Relaxed structures from a DFT study of the reaction Ge-H* + AlMe2(OiPr) → Ge-AlMe(OiPr)* + CH4 (ligand exchange on a hydrogen-ended surface) on Ge(100)-(2×1), with one H on each dimer atom

They can include metastable forms and reference structures, such as a clean host or a free molecule. Learned potentials proposed many of the starting structures, and made any amorphous part.

A slab (AlC5Ge56H37O), relaxed in r2SCAN+rVV10 with the first 32 atoms held:
100
Lattice="11.3135 0 0 0 11.3135 0 0 0 30" pbc="T T F"
H 3.677 0.849 6.007
H 9.331 0.846 6
H 4.808 1.98 6.007
H 10.467 1.982 6
H 0.846 3.674 6
H 6.505 3.677 6.007
H 1.982 4.811 6
H 7.637 4.808 6.007
H 3.674 6.503 6
H 9.334 6.505 6.007
H 4.811 7.639 6
H 10.465 7.637 6.007
H 0.849 9.334 6.007
H 6.503 9.331 6
H 1.98 10.465 6.007
H 7.639 10.467 6
Ge 2.828 0 6.937
Ge 8.485 0 6.937
Ge 0 2.828 6.937
Ge 5.657 2.828 6.937
Ge 2.828 5.657 6.937
Ge 8.485 5.657 6.937
Ge 0 8.485 6.937
Ge 5.657 8.485 6.937
Ge 1.414 1.414 8.352
Ge 7.071 1.414 8.352
Ge 4.243 4.243 8.352
Ge 9.899 4.243 8.352
Ge 1.414 7.071 8.352
Ge 7.071 7.071 8.352
Ge 4.243 9.899 8.352
Ge 9.899 9.899 8.352
Ge 11.29 0.022 9.757
Ge 2.807 2.85 9.758
Ge 8.507 2.807 9.756
Ge 0.021 5.635 9.759
Ge 5.635 5.68 9.757
Ge 2.851 8.463 9.756
Ge 8.462 8.507 9.759
Ge 5.679 11.29 9.758
Ge 4.244 1.413 11.083
Ge 7.071 4.242 11.081
Ge 9.897 7.071 11.086
Ge 1.417 9.901 11.079
Ge 9.896 1.413 11.251
Ge 1.414 4.242 11.253
Ge 4.246 7.075 11.252
Ge 7.07 9.898 11.257
Ge 5.66 2.826 12.443
Ge 8.482 5.654 12.448
Ge 0.004 8.488 12.44
Ge 2.83 11.312 12.444
Ge 8.479 0.004 12.716
Ge 11.312 2.824 12.708
Ge 2.834 5.659 12.705
Ge 5.653 8.491 12.721
Ge 1.493 1.33 13.995
Ge 6.985 1.499 14.012
Ge 4.326 4.162 13.992
Ge 9.814 4.313 13.999
Ge 7.136 6.976 14.009
Ge 1.344 7.159 13.992
Ge 9.995 9.835 13.997
Ge 4.157 9.988 14.013
Ge 3.349 2.308 15.249
Ge 10.811 6.164 15.245
Ge 9.049 7.928 15.197
Ge 5.111 0.548 15.266
Ge 7.958 3.354 15.273
Ge 6.185 5.108 15.27
Ge 2.298 9.014 15.269
Ge 0.541 10.783 15.268
H 5.677 8.751 16.402
H 8.289 11.257 16.584
H 5.469 0.198 16.716
H 2.969 2.691 16.69
H 8.341 2.983 16.714
H 5.79 5.466 16.709
H 11.172 5.815 16.696
H 8.734 8.272 16.688
H 2.664 8.627 16.709
H 0.166 11.168 16.706
C 5.83 8.644 17.482
H 5.656 7.594 17.732
C 8.316 11.033 17.656
H 8.07 6.091 17.951
H 5.036 9.225 17.963
H 9.352 11.132 17.99
Al 7.6 9.26 18.053
H 7.737 0.506 18.151
H 9.639 6.111 18.775
C 8.561 6.023 18.927
H 8.346 5.035 19.343
O 8.38 8.397 19.305
C 8.077 7.129 19.854
H 6.986 7.031 19.972
H 9.807 7.112 21.13
C 8.722 7.029 21.226
H 8.484 6.077 21.705
H 8.373 7.84 21.867

A slab (AlC5Ge56H37O), relaxed in r2SCAN+rVV10 with the first 32 atoms held:
100
Lattice="11.3135 0 0 0 11.3135 0 0 0 30" pbc="T T F"
H 3.677 0.849 6.007
H 9.331 0.846 6
H 4.808 1.98 6.007
H 10.467 1.982 6
H 0.846 3.674 6
H 6.505 3.677 6.007
H 1.982 4.811 6
H 7.637 4.808 6.007
H 3.674 6.503 6
H 9.334 6.505 6.007
H 4.811 7.639 6
H 10.465 7.637 6.007
H 0.849 9.334 6.007
H 6.503 9.331 6
H 1.98 10.465 6.007
H 7.639 10.467 6
Ge 2.828 0 6.937
Ge 8.485 0 6.937
Ge 0 2.828 6.937
Ge 5.657 2.828 6.937
Ge 2.828 5.657 6.937
Ge 8.485 5.657 6.937
Ge 0 8.485 6.937
Ge 5.657 8.485 6.937
Ge 1.414 1.414 8.352
Ge 7.071 1.414 8.352
Ge 4.243 4.243 8.352
Ge 9.899 4.243 8.352
Ge 1.414 7.071 8.352
Ge 7.071 7.071 8.352
Ge 4.243 9.899 8.352
Ge 9.899 9.899 8.352
Ge 11.29 0.022 9.757
Ge 2.807 2.849 9.759
Ge 8.507 2.805 9.756
Ge 0.022 5.635 9.759
Ge 5.635 5.679 9.757
Ge 2.85 8.463 9.756
Ge 8.463 8.508 9.759
Ge 5.68 11.292 9.759
Ge 4.244 1.414 11.086
Ge 7.068 4.238 11.079
Ge 9.9 7.073 11.086
Ge 1.415 9.9 11.081
Ge 9.895 1.411 11.253
Ge 1.414 4.241 11.254
Ge 4.243 7.073 11.25
Ge 7.074 9.903 11.256
Ge 5.658 2.828 12.449
Ge 8.484 5.651 12.437
Ge 0.004 8.489 12.447
Ge 2.83 11.311 12.444
Ge 8.48 0.007 12.725
Ge 11.31 2.822 12.708
Ge 2.833 5.657 12.709
Ge 5.653 8.492 12.709
Ge 1.495 1.329 13.996
Ge 6.981 1.503 14.021
Ge 4.326 4.164 14.002
Ge 9.811 4.313 13.994
Ge 7.137 6.978 13.987
Ge 1.343 7.155 13.997
Ge 9.999 9.838 14.01
Ge 4.161 9.984 14.007
Ge 10.803 6.163 15.244
Ge 9.039 7.924 15.192
Ge 5.106 0.541 15.269
Ge 3.348 2.306 15.254
Ge 7.954 3.365 15.274
Ge 6.187 5.126 15.269
Ge 2.309 9.006 15.271
Ge 0.557 10.779 15.276
H 8.058 11.185 16.273
H 5.445 0.166 16.718
H 2.965 2.683 16.696
H 8.343 3.006 16.715
H 5.807 5.521 16.705
H 11.155 5.811 16.697
H 8.652 8.214 16.677
H 2.684 8.625 16.712
H 0.211 11.16 16.722
H 5.69 8.607 17.097
C 8.332 11.14 17.333
H 9.394 0.071 17.404
H 7.78 0.634 17.826
H 10.744 8.807 17.974
C 6.072 8.694 18.122
Al 7.891 9.401 18.122
H 6.013 7.704 18.58
H 5.374 9.348 18.654
H 10.577 6.54 18.987
C 10.451 8.69 19.036
O 9.042 8.645 19.137
H 0.787 7.338 19.423
H 10.598 10.813 19.434
C 11.015 7.373 19.539
H 0.782 9.916 19.733
C 11.006 9.875 19.812
H 10.77 7.247 20.596
H 10.736 9.784 20.866

A slab (AlC5Ge56H37O), relaxed in r2SCAN+rVV10 with the first 32 atoms held:
100
Lattice="11.3135 0 0 0 11.3135 0 0 0 30" pbc="T T F"
H 3.677 0.849 6.007
H 9.331 0.846 6
H 4.808 1.98 6.007
H 10.467 1.982 6
H 0.846 3.674 6
H 6.505 3.677 6.007
H 1.982 4.811 6
H 7.637 4.808 6.007
H 3.674 6.503 6
H 9.334 6.505 6.007
H 4.811 7.639 6
H 10.465 7.637 6.007
H 0.849 9.334 6.007
H 6.503 9.331 6
H 1.98 10.465 6.007
H 7.639 10.467 6
Ge 2.828 0 6.937
Ge 8.485 0 6.937
Ge 0 2.828 6.937
Ge 5.657 2.828 6.937
Ge 2.828 5.657 6.937
Ge 8.485 5.657 6.937
Ge 0 8.485 6.937
Ge 5.657 8.485 6.937
Ge 1.414 1.414 8.352
Ge 7.071 1.414 8.352
Ge 4.243 4.243 8.352
Ge 9.899 4.243 8.352
Ge 1.414 7.071 8.352
Ge 7.071 7.071 8.352
Ge 4.243 9.899 8.352
Ge 9.899 9.899 8.352
Ge 11.291 0.024 9.756
Ge 2.807 2.85 9.759
Ge 8.506 2.805 9.757
Ge 0.025 5.635 9.758
Ge 5.634 5.678 9.758
Ge 2.849 8.46 9.756
Ge 8.463 8.507 9.759
Ge 5.68 11.293 9.759
Ge 4.245 1.416 11.087
Ge 7.067 4.237 11.082
Ge 9.903 7.072 11.084
Ge 1.414 9.9 11.077
Ge 9.898 1.415 11.252
Ge 1.417 4.245 11.256
Ge 4.24 7.068 11.253
Ge 7.07 9.899 11.255
Ge 8.489 5.648 12.435
Ge 11.311 8.496 12.445
Ge 2.835 11.304 12.439
Ge 5.649 2.835 12.456
Ge 8.484 0.004 12.713
Ge 0.006 2.826 12.709
Ge 2.833 5.655 12.723
Ge 5.65 8.483 12.709
Ge 1.502 1.324 13.984
Ge 6.987 1.498 14.001
Ge 4.324 4.162 14.033
Ge 9.812 4.31 14.002
Ge 7.148 6.977 13.977
Ge 1.345 7.175 13.998
Ge 9.982 9.829 14.008
Ge 4.156 9.975 14.009
Ge 10.764 6.216 15.208
Ge 8.984 7.966 15.242
Ge 5.129 0.525 15.26
Ge 3.353 2.278 15.262
Ge 7.953 3.353 15.27
Ge 6.204 5.131 15.271
Ge 2.294 9.024 15.285
Ge 0.533 10.797 15.266
H 5.51 0.146 16.701
H 2.941 2.609 16.704
H 8.335 2.963 16.706
H 5.873 5.54 16.712
H 11.177 5.856 16.669
H 8.587 8.304 16.684
H 2.665 8.628 16.723
H 0.162 11.214 16.697
H 3.285 5.699 17.155
H 10.994 8.948 17.603
H 1.445 4.267 17.949
H 3.955 4.298 18.013
C 3.362 5.208 18.128
H 8.669 5.552 18.226
Al 10.976 6.602 18.639
C 10.78 8.542 18.596
H 9.821 4.298 18.686
C 1.976 4.91 18.674
H 3.886 5.884 18.808
O 1.291 6.132 18.82
C 9.514 5.328 18.886
H 9.786 8.899 18.874
H 0.194 9.001 19.271
H 2.543 3.215 19.9
H 9.125 5.356 19.909
C 2.032 4.174 20.004
H 1.024 3.988 20.379
H 2.567 4.778 20.741

A slab (AlC5Ge56H37O), relaxed in r2SCAN+rVV10 with the first 32 atoms held:
100
Lattice="11.3135 0 0 0 11.3135 0 0 0 30" pbc="T T F"
H 3.677 0.848 6.007
H 9.331 0.846 6
H 4.808 1.98 6.007
H 10.467 1.982 6
H 0.846 3.674 6
H 6.505 3.677 6.007
H 1.982 4.811 6
H 7.637 4.808 6.007
H 3.674 6.503 6
H 9.334 6.505 6.007
H 4.811 7.639 6
H 10.465 7.637 6.007
H 0.848 9.334 6.007
H 6.503 9.331 6
H 1.98 10.465 6.007
H 7.639 10.467 6
Ge 2.828 0 6.937
Ge 8.485 0 6.937
Ge 0 2.828 6.937
Ge 5.657 2.828 6.937
Ge 2.828 5.657 6.937
Ge 8.485 5.657 6.937
Ge 0 8.485 6.937
Ge 5.657 8.485 6.937
Ge 1.414 1.414 8.352
Ge 7.071 1.414 8.352
Ge 4.243 4.243 8.352
Ge 9.899 4.243 8.352
Ge 1.414 7.071 8.352
Ge 7.071 7.071 8.352
Ge 4.243 9.899 8.352
Ge 9.899 9.899 8.352
Ge 11.29 0.021 9.758
Ge 8.507 2.805 9.756
Ge 2.807 2.85 9.758
Ge 0.022 5.636 9.759
Ge 5.634 5.68 9.757
Ge 2.85 8.464 9.757
Ge 8.463 8.508 9.76
Ge 5.68 11.291 9.759
Ge 4.244 1.413 11.084
Ge 7.069 4.24 11.079
Ge 9.9 7.074 11.087
Ge 1.415 9.9 11.082
Ge 9.895 1.411 11.253
Ge 1.414 4.242 11.253
Ge 4.243 7.074 11.252
Ge 7.073 9.901 11.258
Ge 5.658 2.828 12.445
Ge 8.483 5.654 12.44
Ge 0.003 8.488 12.45
Ge 2.831 11.311 12.444
Ge 8.48 0.005 12.724
Ge 11.311 2.823 12.706
Ge 2.832 5.658 12.709
Ge 5.653 8.492 12.715
Ge 1.495 1.33 13.993
Ge 6.981 1.502 14.015
Ge 4.326 4.164 13.997
Ge 9.812 4.314 13.992
Ge 7.136 6.977 13.996
Ge 1.344 7.156 14
Ge 9.996 9.834 14.013
Ge 4.159 9.985 14.011
Ge 10.807 6.159 15.247
Ge 9.042 7.92 15.2
Ge 5.107 0.545 15.266
Ge 3.347 2.308 15.251
Ge 7.955 3.363 15.269
Ge 6.186 5.119 15.269
Ge 2.307 9.01 15.274
Ge 0.553 10.784 15.273
H 8.206 11.267 16.328
H 5.453 0.182 16.715
H 2.965 2.687 16.692
H 8.346 3 16.708
H 5.802 5.5 16.706
H 11.158 5.798 16.698
H 8.691 8.234 16.69
H 2.682 8.628 16.714
H 5.739 8.635 16.661
H 0.199 11.176 16.715
C 8.329 11.166 17.412
H 9.379 0.056 17.639
C 5.976 8.663 17.731
H 7.74 0.658 17.863
H 10.932 8.765 17.873
H 5.892 7.644 18.115
Al 7.748 9.412 18.061
H 5.188 9.257 18.206
H 10.876 7.295 18.861
C 11.012 8.379 18.894
H 0.705 8.595 19.259
O 8.66 8.685 19.31
C 9.951 9.004 19.791
H 10.091 10.097 19.782
C 10.071 8.514 21.223
H 9.943 7.43 21.256
H 11.047 8.764 21.642
H 9.299 8.968 21.844

A slab (AlC4Ge56H33O), relaxed in r2SCAN+rVV10 with the first 32 atoms held:
95
Lattice="11.3135 0 0 0 11.3135 0 0 0 30" pbc="T T F"
H 3.677 0.849 6.007
H 9.331 0.846 6
H 4.808 1.98 6.007
H 10.467 1.982 6
H 0.846 3.674 6
H 6.505 3.677 6.007
H 1.982 4.811 6
H 7.637 4.808 6.007
H 3.674 6.503 6
H 9.334 6.505 6.007
H 4.811 7.639 6
H 10.465 7.637 6.007
H 0.849 9.334 6.007
H 6.503 9.331 6
H 1.98 10.465 6.007
H 7.639 10.467 6
Ge 2.828 0 6.937
Ge 8.485 0 6.937
Ge 0 2.828 6.937
Ge 5.657 2.828 6.937
Ge 2.828 5.657 6.937
Ge 8.485 5.657 6.937
Ge 0 8.485 6.937
Ge 5.657 8.485 6.937
Ge 1.414 1.414 8.352
Ge 7.071 1.414 8.352
Ge 4.243 4.243 8.352
Ge 9.899 4.243 8.352
Ge 1.414 7.071 8.352
Ge 7.071 7.071 8.352
Ge 4.243 9.899 8.352
Ge 9.899 9.899 8.352
Ge 11.291 0.023 9.758
Ge 8.508 2.806 9.758
Ge 2.806 2.85 9.759
Ge 0.022 5.634 9.756
Ge 5.635 5.678 9.759
Ge 2.854 8.462 9.757
Ge 8.462 8.508 9.758
Ge 5.678 11.291 9.757
Ge 4.243 1.413 11.085
Ge 7.07 4.241 11.085
Ge 9.9 7.069 11.08
Ge 1.417 9.9 11.079
Ge 9.898 1.413 11.256
Ge 1.412 4.242 11.253
Ge 4.246 7.071 11.256
Ge 7.07 9.902 11.254
Ge 2.825 0.001 12.446
Ge 5.658 2.825 12.448
Ge 8.488 5.656 12.443
Ge 0.004 8.483 12.434
Ge 11.31 2.83 12.715
Ge 2.826 5.657 12.711
Ge 5.662 8.485 12.717
Ge 8.486 11.311 12.717
Ge 1.491 1.331 14.006
Ge 6.989 1.496 14.012
Ge 4.324 4.161 13.999
Ge 9.813 4.328 14.006
Ge 7.177 7 14.003
Ge 1.326 7.153 13.997
Ge 9.97 9.789 13.988
Ge 4.157 9.981 14.001
Ge 0.514 10.773 15.248
Ge 5.117 0.532 15.262
Ge 3.355 2.301 15.261
Ge 7.948 3.367 15.269
Ge 6.186 5.138 15.25
Ge 10.767 6.204 15.256
Ge 8.999 7.982 15.339
Ge 2.29 9.016 15.256
H 5.483 0.152 16.709
H 2.979 2.677 16.705
H 8.325 2.997 16.716
H 5.796 5.517 16.689
H 11.18 5.796 16.683
H 2.668 8.639 16.7
H 0.132 11.136 16.698
H 8.198 11.29 17.18
Al 8.439 8.774 17.601
H 8.41 5.824 17.756
C 8.256 10.649 18.062
H 7.365 10.823 18.67
H 9.118 10.977 18.651
C 8.375 6.186 18.799
O 8.254 7.602 18.803
H 6.243 5.903 18.98
H 10.527 6.233 18.986
H 7.205 4.499 19.469
H 9.789 4.707 19.496
C 7.158 5.59 19.482
C 9.667 5.792 19.493
H 7.115 5.927 20.52
H 9.655 6.147 20.526

A slab (AlC4Ge56H33O), relaxed in r2SCAN+rVV10 with the first 32 atoms held:
95
Lattice="11.3135 0 0 0 11.3135 0 0 0 30" pbc="T T F"
H 3.677 0.849 6.007
H 9.331 0.846 6
H 4.808 1.98 6.007
H 10.467 1.982 6
H 0.846 3.674 6
H 6.505 3.677 6.007
H 1.982 4.811 6
H 7.637 4.808 6.007
H 3.674 6.503 6
H 9.334 6.505 6.007
H 4.811 7.639 6
H 10.465 7.637 6.007
H 0.849 9.334 6.007
H 6.503 9.331 6
H 1.98 10.465 6.007
H 7.639 10.467 6
Ge 2.828 0 6.937
Ge 8.485 0 6.937
Ge 0 2.828 6.937
Ge 5.657 2.828 6.937
Ge 2.828 5.657 6.937
Ge 8.485 5.657 6.937
Ge 0 8.485 6.937
Ge 5.657 8.485 6.937
Ge 1.414 1.414 8.352
Ge 7.071 1.414 8.352
Ge 4.243 4.243 8.352
Ge 9.899 4.243 8.352
Ge 1.414 7.071 8.352
Ge 7.071 7.071 8.352
Ge 4.243 9.899 8.352
Ge 9.899 9.899 8.352
Ge 11.29 0.023 9.757
Ge 8.506 2.808 9.759
Ge 2.805 2.851 9.758
Ge 0.021 5.633 9.756
Ge 5.636 5.678 9.759
Ge 2.856 8.462 9.756
Ge 8.462 8.507 9.758
Ge 5.677 11.291 9.757
Ge 4.241 1.414 11.083
Ge 7.071 4.245 11.09
Ge 9.897 7.067 11.081
Ge 1.418 9.9 11.075
Ge 9.896 1.414 11.253
Ge 1.412 4.243 11.253
Ge 4.247 7.071 11.257
Ge 7.068 9.9 11.254
Ge 2.823 0.001 12.443
Ge 5.656 2.825 12.446
Ge 0.008 8.48 12.428
Ge 8.485 5.662 12.454
Ge 11.307 2.831 12.713
Ge 2.827 5.657 12.709
Ge 5.661 8.486 12.723
Ge 8.484 11.31 12.712
Ge 1.487 1.332 14.001
Ge 6.985 1.492 14.007
Ge 4.323 4.161 13.997
Ge 9.811 4.326 14.008
Ge 7.171 7.001 14.024
Ge 1.327 7.152 13.994
Ge 9.968 9.783 13.975
Ge 4.152 9.982 14
Ge 0.508 10.771 15.236
Ge 5.11 0.534 15.258
Ge 3.349 2.302 15.256
Ge 7.947 3.358 15.266
Ge 6.182 5.128 15.261
Ge 10.77 6.202 15.256
Ge 9.005 7.982 15.347
Ge 2.285 9.016 15.254
H 5.463 0.158 16.706
H 2.977 2.678 16.701
H 8.321 2.973 16.708
H 5.789 5.493 16.704
H 11.19 5.796 16.682
H 2.656 8.644 16.701
H 0.123 11.13 16.687
H 8.172 0.054 16.905
H 8.468 5.768 17.627
Al 8.709 8.952 17.593
C 8.267 10.824 17.848
H 7.331 10.945 18.4
H 9.053 11.307 18.437
C 8.516 5.684 18.716
H 10.46 6.567 18.862
H 8.847 4.672 18.959
O 9.028 8.032 18.968
H 7.51 5.826 19.117
C 9.462 6.721 19.296
C 9.565 6.616 20.806
H 9.942 5.635 21.101
H 10.238 7.381 21.194
H 8.581 6.762 21.258

A slab (AlC4Ge56H33O), relaxed in r2SCAN+rVV10 with the first 32 atoms held:
95
Lattice="11.3135 0 0 0 11.3135 0 0 0 30" pbc="T T F"
H 3.677 0.849 6.007
H 9.331 0.846 6
H 4.808 1.98 6.007
H 10.467 1.982 6
H 0.846 3.674 6
H 6.505 3.677 6.007
H 1.982 4.811 6
H 7.637 4.808 6.007
H 3.674 6.503 6
H 9.334 6.505 6.007
H 4.811 7.639 6
H 10.465 7.637 6.007
H 0.849 9.334 6.007
H 6.503 9.331 6
H 1.98 10.465 6.007
H 7.639 10.467 6
Ge 2.828 0 6.937
Ge 8.485 0 6.937
Ge 0 2.828 6.937
Ge 5.657 2.828 6.937
Ge 2.828 5.657 6.937
Ge 8.485 5.657 6.937
Ge 0 8.485 6.937
Ge 5.657 8.485 6.937
Ge 1.414 1.414 8.352
Ge 7.071 1.414 8.352
Ge 4.243 4.243 8.352
Ge 9.899 4.243 8.352
Ge 1.414 7.071 8.352
Ge 7.071 7.071 8.352
Ge 4.243 9.899 8.352
Ge 9.899 9.899 8.352
Ge 11.292 0.021 9.759
Ge 8.508 2.801 9.756
Ge 2.806 2.851 9.758
Ge 0.024 5.636 9.756
Ge 5.633 5.68 9.757
Ge 2.848 8.464 9.759
Ge 8.463 8.508 9.758
Ge 5.679 11.293 9.757
Ge 4.242 1.415 11.084
Ge 7.069 4.238 11.074
Ge 9.903 7.072 11.08
Ge 1.412 9.899 11.09
Ge 9.899 1.409 11.257
Ge 1.414 4.245 11.253
Ge 4.242 7.073 11.254
Ge 7.07 9.902 11.253
Ge 2.831 -0.001 12.447
Ge 5.654 2.834 12.443
Ge 8.49 5.647 12.425
Ge 11.308 8.484 12.455
Ge 0.001 2.828 12.71
Ge 2.826 5.662 12.714
Ge 5.66 8.485 12.711
Ge 8.484 11.308 12.722
Ge 1.496 1.332 13.999
Ge 6.988 1.503 13.998
Ge 4.324 4.168 14.004
Ge 9.819 4.329 13.993
Ge 7.186 7 13.971
Ge 1.33 7.158 14.01
Ge 9.968 9.799 14.022
Ge 4.164 9.982 14.008
Ge 6.2 5.148 15.236
Ge 5.124 0.544 15.257
Ge 3.356 2.303 15.258
Ge 7.954 3.37 15.251
Ge 10.767 6.198 15.255
Ge 8.985 7.964 15.345
Ge 2.297 9.023 15.267
Ge 0.526 10.786 15.261
H 5.502 0.188 16.705
H 2.981 2.674 16.704
H 8.331 2.998 16.697
H 5.845 5.535 16.687
H 11.17 5.779 16.683
H 2.684 8.649 16.709
H 0.157 11.178 16.704
H 5.579 8.751 16.88
Al 7.997 8.247 17.586
H 11.169 8.498 17.612
C 6.118 8.669 17.827
H 5.64 7.884 18.42
H 5.986 9.609 18.37
C 11.252 8.473 18.702
H 10.394 6.521 18.882
O 8.911 7.935 18.966
H 0.955 8.161 18.952
H 11.095 9.486 19.082
C 10.228 7.524 19.299
C 10.337 7.448 20.811
H 0.011 7.093 21.11
H 9.585 6.77 21.212
H 10.176 8.437 21.246

A slab (AlC4Ge56H33O), relaxed in r2SCAN+rVV10 with the first 32 atoms held:
95
Lattice="11.3135 0 0 0 11.3135 0 0 0 30" pbc="T T F"
H 3.677 0.848 6.007
H 9.331 0.846 6
H 4.808 1.98 6.007
H 10.467 1.982 6
H 0.846 3.674 6
H 6.505 3.677 6.007
H 1.982 4.811 6
H 7.637 4.808 6.007
H 3.674 6.503 6
H 9.334 6.505 6.007
H 4.811 7.639 6
H 10.465 7.637 6.007
H 0.848 9.334 6.007
H 6.503 9.331 6
H 1.98 10.465 6.007
H 7.639 10.467 6
Ge 2.828 0 6.937
Ge 8.485 0 6.937
Ge 0 2.828 6.937
Ge 5.657 2.828 6.937
Ge 2.828 5.657 6.937
Ge 8.485 5.657 6.937
Ge 0 8.485 6.937
Ge 5.657 8.485 6.937
Ge 1.414 1.414 8.352
Ge 7.071 1.414 8.352
Ge 4.243 4.243 8.352
Ge 9.899 4.243 8.352
Ge 1.414 7.071 8.352
Ge 7.071 7.071 8.352
Ge 4.243 9.899 8.352
Ge 9.899 9.899 8.352
Ge 11.292 0.022 9.759
Ge 8.508 2.804 9.757
Ge 2.806 2.851 9.759
Ge 0.023 5.635 9.756
Ge 5.634 5.679 9.758
Ge 2.851 8.463 9.758
Ge 8.462 8.508 9.759
Ge 5.679 11.292 9.757
Ge 4.243 1.414 11.084
Ge 7.07 4.24 11.079
Ge 9.901 7.071 11.08
Ge 1.416 9.9 11.085
Ge 9.899 1.412 11.256
Ge 1.414 4.245 11.253
Ge 4.242 7.073 11.256
Ge 7.068 9.901 11.254
Ge 2.832 -0.001 12.447
Ge 5.655 2.831 12.445
Ge 8.486 5.654 12.434
Ge 0 8.483 12.444
Ge 0 2.832 12.711
Ge 2.825 5.66 12.715
Ge 5.659 8.485 12.716
Ge 8.484 11.31 12.717
Ge 1.496 1.334 13.997
Ge 6.989 1.501 14.002
Ge 4.325 4.165 14.004
Ge 9.817 4.332 13.997
Ge 7.18 7.002 13.988
Ge 1.328 7.159 14.007
Ge 9.97 9.795 14.003
Ge 4.161 9.981 14.011
Ge 6.195 5.144 15.245
Ge 0.519 10.787 15.248
Ge 5.124 0.54 15.262
Ge 3.356 2.302 15.26
Ge 7.953 3.369 15.255
Ge 10.765 6.206 15.256
Ge 8.986 7.974 15.339
Ge 2.289 9.024 15.268
H 5.504 0.174 16.708
H 2.977 2.676 16.704
H 8.331 2.993 16.7
H 5.827 5.522 16.694
H 11.17 5.793 16.684
H 2.661 8.648 16.715
H 0.14 11.181 16.686
H 5.681 8.789 17.182
Al 8.193 8.533 17.602
H 11.131 8.663 17.723
C 6.314 8.663 18.064
H 5.987 7.75 18.57
H 6.125 9.497 18.744
C 10.784 8.685 18.772
O 9.366 8.768 18.797
H 10.785 6.533 18.959
H 10.999 10.823 18.971
H 0.997 7.301 19.426
C 0.048 9.913 19.45
H 1.139 9.905 19.397
C 11.223 7.402 19.454
H 10.898 7.405 20.497
H 11.061 9.933 20.499

A slab (AlC4Ge56H33O), relaxed in r2SCAN+rVV10 with the first 32 atoms held:
95
Lattice="11.3135 0 0 0 11.3135 0 0 0 30" pbc="T T F"
H 3.677 0.848 6.007
H 9.331 0.846 6
H 4.808 1.98 6.007
H 10.467 1.982 6
H 0.846 3.674 6
H 6.505 3.677 6.007
H 1.982 4.811 6
H 7.637 4.808 6.007
H 3.674 6.503 6
H 9.334 6.505 6.007
H 4.811 7.639 6
H 10.465 7.637 6.007
H 0.848 9.334 6.007
H 6.503 9.331 6
H 1.98 10.465 6.007
H 7.639 10.467 6
Ge 2.828 0 6.937
Ge 8.485 0 6.937
Ge 0 2.828 6.937
Ge 5.657 2.828 6.937
Ge 2.828 5.657 6.937
Ge 8.485 5.657 6.937
Ge 0 8.485 6.937
Ge 5.657 8.485 6.937
Ge 1.414 1.414 8.352
Ge 7.071 1.414 8.352
Ge 4.243 4.243 8.352
Ge 9.899 4.243 8.352
Ge 1.414 7.071 8.352
Ge 7.071 7.071 8.352
Ge 4.243 9.899 8.352
Ge 9.899 9.899 8.352
Ge 11.292 0.022 9.759
Ge 8.508 2.803 9.757
Ge 2.806 2.851 9.759
Ge 0.023 5.636 9.755
Ge 5.634 5.68 9.758
Ge 2.851 8.463 9.758
Ge 8.462 8.508 9.759
Ge 5.679 11.292 9.757
Ge 4.243 1.414 11.084
Ge 7.07 4.24 11.079
Ge 9.901 7.071 11.08
Ge 1.416 9.9 11.086
Ge 9.899 1.412 11.256
Ge 1.414 4.245 11.253
Ge 4.242 7.073 11.256
Ge 7.068 9.902 11.254
Ge 2.832 -0.001 12.448
Ge 5.655 2.831 12.445
Ge 8.487 5.653 12.434
Ge 0 8.484 12.444
Ge -0.001 2.833 12.711
Ge 2.825 5.661 12.715
Ge 5.658 8.485 12.716
Ge 8.484 11.31 12.718
Ge 1.496 1.335 13.997
Ge 6.989 1.501 14.002
Ge 4.325 4.166 14.003
Ge 9.816 4.332 13.999
Ge 7.18 7.001 13.986
Ge 1.327 7.159 14.007
Ge 9.97 9.796 14.004
Ge 4.161 9.981 14.013
Ge 6.195 5.144 15.244
Ge 0.519 10.787 15.249
Ge 5.124 0.541 15.262
Ge 3.356 2.304 15.26
Ge 7.952 3.369 15.256
Ge 10.765 6.206 15.258
Ge 8.986 7.973 15.338
Ge 2.288 9.023 15.269
H 5.501 0.178 16.71
H 2.979 2.679 16.705
H 8.327 2.994 16.702
H 5.826 5.522 16.693
H 11.169 5.795 16.687
H 2.656 8.646 16.717
H 0.142 11.181 16.687
H 5.658 8.755 17.127
Al 8.164 8.525 17.591
H 11.099 8.699 17.754
C 6.277 8.65 18.022
H 5.947 7.746 18.541
H 6.072 9.497 18.681
C 10.738 8.719 18.798
O 9.318 8.763 18.803
H 10.807 6.57 18.995
H 10.886 10.864 18.979
H 1.046 9.995 19.44
H 0.981 7.39 19.492
C 11.204 7.454 19.495
C 11.268 9.97 19.473
H 10.855 7.452 20.53
H 10.948 9.99 20.517
